Relaxed surfaces of YMoN2 (Pnma)

Miller indices refer to the conventional cell with roughly a = 5.7 Å, b = 3.2 Å, c = 10.6 Å. A slab's termination, or an adsorbate's site, needn't be the most stable one. Unless it was free, the lattice is the bulk crystal's, which may come from another functional.

A (103) slab (16 Mo, 32 N and 16 Y atoms), relaxed in r2SCAN:
64
Lattice="3.1908 0 0 0 20.1062 0 0 0 27.778" pbc="T T F"
N 0.798 19.456 7.675
N 2.393 16.615 8.508
Mo 0.798 17.9 8.48
N 2.393 6.295 8.713
Mo 2.393 8.215 8.81
Y 2.393 4 9.111
Y 2.393 0.551 9.197
N 0.798 2.263 9.209
Y 0.798 14.876 9.482
N 2.393 13.1 9.63
N 0.798 8.991 9.927
Y 0.798 11.413 9.851
Mo 0.798 6.726 10.064
N 0.798 18.892 10.274
Mo 2.393 17.472 10.569
N 0.798 4.612 10.66
N 2.393 15.451 11.154
Mo 0.798 2.598 11.405
N 2.393 1.194 11.527
N 2.393 11.214 11.625
Mo 2.393 13.334 11.787
Y 2.393 8.867 11.923
N 0.798 7.065 12.112
Y 2.393 5.287 12.369
Y 0.798 19.697 12.445
N 2.393 17.924 12.686
Y 0.798 16.085 12.829
Mo 0.798 11.662 13.019
N 0.798 13.78 13.119
N 0.798 3.638 13.239
Mo 2.393 2.212 13.432
N 0.798 9.478 13.594
N 2.393 0.235 14.184
Mo 0.798 7.502 14.345
N 2.393 6.076 14.538
N 2.393 16.04 14.659
Mo 2.393 18.158 14.759
Y 2.393 13.735 14.949
N 0.798 11.896 15.092
Y 2.393 10.123 15.333
Y 0.798 4.427 15.409
N 2.393 2.649 15.665
Y 0.798 0.847 15.855
Mo 0.798 16.486 15.991
N 0.798 18.606 16.153
N 0.798 8.52 16.251
Mo 2.393 7.115 16.373
N 0.798 14.369 16.624
N 2.393 5.102 17.118
Mo 0.798 12.348 17.209
N 2.393 10.928 17.504
Mo 2.393 2.987 17.714
N 2.393 0.723 17.851
Y 2.393 18.407 17.927
N 0.798 16.72 18.148
Y 2.393 14.944 18.296
N 2.393 7.451 18.569
Y 0.798 9.162 18.58
Y 0.798 5.714 18.667
Mo 0.798 1.499 18.968
N 0.798 3.419 19.065
Mo 2.393 11.92 19.298
N 0.798 13.205 19.27
N 2.393 10.364 20.103

A (112) slab (20 Mo, 40 N and 20 Y atoms), relaxed in r2SCAN:
80
Lattice="6.537 0 0 3.1149 11.9299 0 0 0 27.4994" pbc="T T F"
N 2.688 3.962 7.775
N 4.312 6.882 8.061
N 1.066 0.406 8.497
Y 3.08 1.778 8.478
N 6.943 9.182 8.608
Mo 5.469 10.609 8.739
Y 8.822 10.986 8.744
Y 2.215 7.488 8.787
Y 4.746 4.857 8.938
N 3.83 9.378 8.873
Mo 6.501 2.057 9.043
Mo 1.485 4.405 9.009
N 6.875 6.05 8.961
Mo 5.377 7.928 9.118
N 6.692 11.731 9.786
N 4.708 2.501 9.959
N 1.6 2.647 10.149
N 2.737 5.432 10.254
Y 1.557 0.408 11.043
Mo 3.979 9.214 10.959
N 9.137 10.991 11.019
N 5.551 7.823 11.239
N 2.235 7.981 11.198
Y 7.179 9.719 11.222
Mo 4.896 0.859 11.3
Mo 6.283 3.075 11.338
Y 7.157 6.16 11.379
N 5.194 4.838 11.451
Y 3.158 3.553 11.604
Mo 3.813 6.633 11.617
N 5.105 10.366 12.318
N 3.16 1.252 12.471
N 6.495 1.347 12.59
N 1.135 4.186 12.732
Mo 2.409 7.879 13.412
Y 3.114 10.968 13.446
N 7.593 9.694 13.511
N 4.012 6.53 13.727
Y 5.592 8.412 13.661
Mo 6.457 11.484 13.748
Mo 4.752 1.746 13.751
Y 5.618 4.818 13.838
N 7.197 6.7 13.773
N 3.616 3.536 13.989
Y 1.559 2.263 14.054
Mo 2.263 5.351 14.087
N 3.537 9.044 14.767
N 4.714 11.883 14.909
N 4.934 0.048 15.029
N 6.104 2.864 15.181
Mo 7.396 6.598 15.883
Y 8.051 9.677 15.895
N 6.015 8.392 16.048
Y 4.052 7.07 16.12
Mo 3.198 0.442 16.2
Mo 4.926 10.155 16.162
Y 4.031 3.511 16.277
N 2.438 5.249 16.301
N 5.659 5.407 16.261
Y 6.537 0.892 16.456
N 2.072 2.239 16.48
Mo 7.23 4.016 16.54
N 8.473 7.798 17.245
N 3.073 10.583 17.351
N 6.501 10.729 17.54
N 4.517 1.499 17.713
Mo 5.833 5.302 18.381
N 4.334 7.18 18.539
Mo 3.188 8.825 18.491
Mo 4.709 11.173 18.456
N 7.379 3.852 18.626
Y 6.463 8.373 18.561
Y 2.457 5.742 18.713
Y 2.388 2.244 18.755
Mo 5.74 2.621 18.76
N 4.266 4.048 18.892
N 0.491 0.895 19.002
Y 8.129 11.453 19.021
N 6.898 6.348 19.439
N 8.521 9.268 19.724

A (101) slab (24 Mo, 48 N and 24 Y atoms), relaxed in r2SCAN:
96
Lattice="6.3816 0 0 0 11.9938 0 0 0 31.0486" pbc="T T F"
Y 4.132 5.167 7.821
Y 2.39 1.835 8.526
N 5.517 6.649 8.54
N 2.534 6.584 8.554
Y 0.803 8.179 9.135
N 5.598 10.134 9.144
N 2.388 10.165 9.119
N 2.448 3.848 9.198
N 5.51 3.88 9.235
Y 3.996 8.271 9.217
N 0.806 1.31 9.931
Mo 0.783 11.306 9.888
Mo 4.003 11.308 9.896
N 3.962 1.298 9.954
Mo 2.392 5.655 10.285
Mo 5.594 5.694 10.352
Mo 0.726 3.596 10.547
Mo 4.032 3.611 10.623
N 2.379 7.901 10.925
N 5.6 7.907 10.937
Mo 2.384 9.945 11.362
Mo 5.594 9.947 11.37
N 0.811 5.383 11.699
N 3.98 5.401 11.737
Y 2.388 1.159 11.948
Y 5.583 1.176 11.902
N 0.798 11.319 11.909
N 3.988 11.304 11.911
N 0.794 2.755 12.534
N 3.985 2.74 12.572
Y 0.8 7.554 12.669
Y 3.988 7.559 12.67
Y 2.391 4.417 13.314
Y 5.586 4.416 13.326
N 2.391 9.221 13.47
N 5.586 9.22 13.474
N 2.392 0.716 14.206
N 5.585 0.719 14.191
Y 0.796 10.845 14.183
Y 3.99 10.843 14.18
N 2.393 6.585 14.252
N 5.585 6.584 14.251
Mo 0.792 2.036 14.74
Mo 3.993 2.035 14.739
N 0.798 4.118 15.063
N 3.988 4.12 15.066
Mo 2.392 8.374 15.389
Mo 5.585 8.373 15.389
Mo 0.799 6.334 15.66
Mo 3.987 6.335 15.659
N 2.392 10.59 15.985
N 5.584 10.587 15.983
Mo 2.399 0.678 16.309
Mo 5.58 0.679 16.309
N 0.799 1.998 16.843
N 0.798 8.123 16.797
N 3.987 8.124 16.798
N 3.988 1.995 16.858
Y 2.394 3.863 16.866
Y 5.583 3.865 16.869
N 0.8 5.486 17.578
N 3.986 5.488 17.575
Y 0.799 10.291 17.735
Y 3.986 10.292 17.722
Y 5.585 7.149 18.378
Y 2.391 7.153 18.379
N 2.396 11.953 18.515
N 5.587 11.967 18.477
Y 3.99 1.538 19.147
Y 0.802 1.555 19.1
N 2.393 3.389 19.14
N 5.585 3.404 19.137
N 5.592 9.307 19.312
N 2.379 9.325 19.35
Mo 0.807 4.763 19.686
Mo 3.978 4.76 19.678
N 0.812 6.807 20.124
N 3.972 6.801 20.112
Mo 5.54 11.097 20.425
Mo 2.465 11.112 20.502
Mo 3.979 9.013 20.697
Mo 0.799 9.053 20.764
N 2.384 1.404 21.117
N 5.611 1.416 21.094
Mo 2.407 3.402 21.161
Mo 5.57 3.4 21.153
Y 5.576 6.436 21.832
N 4.063 10.828 21.814
N 0.802 4.543 21.929
N 3.975 4.574 21.905
Y 2.387 6.529 21.914
N 0.743 10.86 21.85
Y 0.801 0.879 22.523
N 0.657 8.124 22.495
N 4.055 8.059 22.509
Y 5.44 9.541 23.227
